Relaxed crystal structures

Si2S3 (P-31m), relaxed in r2SCAN:
{"group": "P-31m", "cell": {"a": 6.041, "c": 7.668}, "sites": [["Si", "4h", "1/3", "2/3", 0.1522], ["S", "6k", 0.3444, 0, 0.2592]]}

SiS4 (I-42d), relaxed in r2SCAN:
{"group": "I-42d", "cell": {"a": 9.281, "c": 6.312}, "sites": [["Si", "4a", 0, 0, 0], ["S", "16e", 0.0705, 0.1583, 0.2218]]}
